Relaxed crystal structures

CaLaMgWO6 (Pc), relaxed in r2SCAN+U:
{"group": "Pc", "cell": {"a": 5.531, "b": 5.584, "c": 9.594, "beta": 124.67}, "sites": [["Ca", "2a", 0, 0.1977, 0], ["La", "2a", 0.4846, 0.2921, 0.4978], ["Mg", "2a", 0.7404, 0.2487, 0.249], ["W", "2a", 0.2428, 0.2503, 0.7514], ["O", "2a", 0.0848, 0.0378, 0.2982], ["O", "2a", 0.3898, 0.46, 0.1983], ["O", "2a", 0.487, 0.0517, 0.7132], ["O", "2a", 0.576, 0.2666, 0.995], ["O", "2a", 0.9161, 0.2271, 0.5055], ["O", "2a", 0.9921, 0.4405, 0.7891]]}

Ba2MnWO6 (Fm-3m), relaxed in r2SCANh:
{"group": "Fm-3m", "cell": {"a": 8.193}, "sites": [["Ba", "8c", 0.25, 0.25, 0.25], ["Mn", "4a", 0, 0, 0], ["W", "4b", 0.5, 0.5, 0.5], ["O", "24e", 0.2656, 0, 0]]}
